Relaxed crystal structures

Cd2Ta2O7 (Fd-3m), relaxed in HSE06:
{"group": "Fd-3m", "origin": 2, "cell": {"a": 10.393}, "sites": [["Cd", "16c", 0, 0, 0], ["Ta", "16d", 0.5, 0.5, 0.5], ["O", "8a", 0.125, 0.125, 0.125], ["O", "48f", 0.4328, 0.125, 0.125]]}

ScTaO4 (P2/c), relaxed in HSE06:
{"group": "P2/c", "cell": {"a": 4.801, "b": 5.686, "c": 5.109, "beta": 91.45}, "sites": [["Sc", "2e", 0, 0.1755, 0.25], ["Ta", "2f", 0.5, 0.6765, 0.25], ["O", "4g", 0.2352, 0.1172, 0.5951], ["O", "4g", 0.2834, 0.3926, 0.0652]]}

NaTaO3 (Pnma), relaxed in HSE06:
{"group": "Pnma", "cell": {"a": 5.525, "b": 7.78, "c": 5.469}, "sites": [["Na", "4c", 0.0206, 0.25, 0.5036], ["Ta", "4a", 0, 0, 0], ["O", "4c", -0.0116, 0.25, 0.064], ["O", "8d", 0.2163, 0.5326, 0.2844]]}

ThTa2O7 (C2/m), relaxed in HSE06:
{"group": "C2/m", "cell": {"a": 15.482, "b": 3.879, "c": 8.328, "beta": 95.89}, "sites": [["Th", "4i", 0.1879, 0, 0.1667], ["Ta", "4i", 0.3921, 0, 0.5203], ["Ta", "4i", 0.4287, 0, 0.1331], ["O", "4i", 0.0862, 0, 0.8902], ["O", "4i", 0.1072, 0, 0.4336], ["O", "4i", 0.3039, 0, 0.6667], ["O", "4i", 0.3052, 0, 0.0032], ["O", "4i", 0.3329, 0, 0.3079], ["O", "4i", 0.4437, 0, 0.8919], ["O", "4i", 0.4874, 0, 0.3588]]}

LaTaO4 (P21/c), relaxed in HSE06:
{"group": "P2_1/c", "cell": {"a": 7.691, "b": 5.557, "c": 7.802, "beta": 101.18}, "sites": [["La", "4e", 0.1534, 0.2257, 0.401], ["Ta", "4e", 0.3338, 0.7344, 0.1949], ["O", "4e", 0.1194, 0.5179, 0.1693], ["O", "4e", 0.1676, -0.0087, 0.1359], ["O", "4e", 0.3311, 0.6637, 0.9473], ["O", "4e", 0.4477, 0.0821, 0.7899]]}

LaTaO4 (P21/c), relaxed in r2SCAN:
{"group": "P2_1/c", "cell": {"a": 7.67, "b": 5.576, "c": 7.82, "beta": 101.42}, "sites": [["La", "4e", 0.1553, 0.2274, 0.4028], ["Ta", "4e", 0.3329, 0.7346, 0.1976], ["O", "4e", 0.1183, 0.5172, 0.1687], ["O", "4e", 0.165, -0.0099, 0.1368], ["O", "4e", 0.3321, 0.6663, 0.948], ["O", "4e", 0.4473, 0.0833, 0.7893]]}

AlTaO4 (Pbcn), relaxed in HSE06:
{"group": "Pbcn", "cell": {"a": 4.471, "b": 11.27, "c": 4.751}, "sites": [["Al", "4c", 0, 0.065, 0.25], ["Ta", "4c", 0, 0.3318, 0.25], ["O", "8d", 0.2253, 0.1875, 0.0804], ["O", "8d", 0.2332, 0.0575, 0.5773]]}

Mg4Ta2O9 (P-3c1), relaxed in HSE06:
{"group": "P-3c1", "cell": {"a": 5.155, "c": 14.03}, "sites": [["Mg", "4d", "1/3", "2/3", 0.0162], ["Mg", "4d", "1/3", "2/3", 0.3091], ["Ta", "4c", 0, 0, 0.1427], ["O", "6f", 0.2874, 0, 0.25], ["O", "12g", 0.0287, 0.3458, 0.9151]]}

Ca4Ta2O9 (P-3c1), relaxed in HSE06:
{"group": "P-3c1", "cell": {"a": 5.624, "c": 14.774}, "sites": [["Ca", "4d", "1/3", "2/3", 0.0244], ["Ca", "4d", "1/3", "2/3", 0.3051], ["Ta", "4c", 0, 0, 0.1469], ["O", "6f", 0.2609, 0, 0.25], ["O", "12g", 0.039, 0.3221, 0.9103]]}
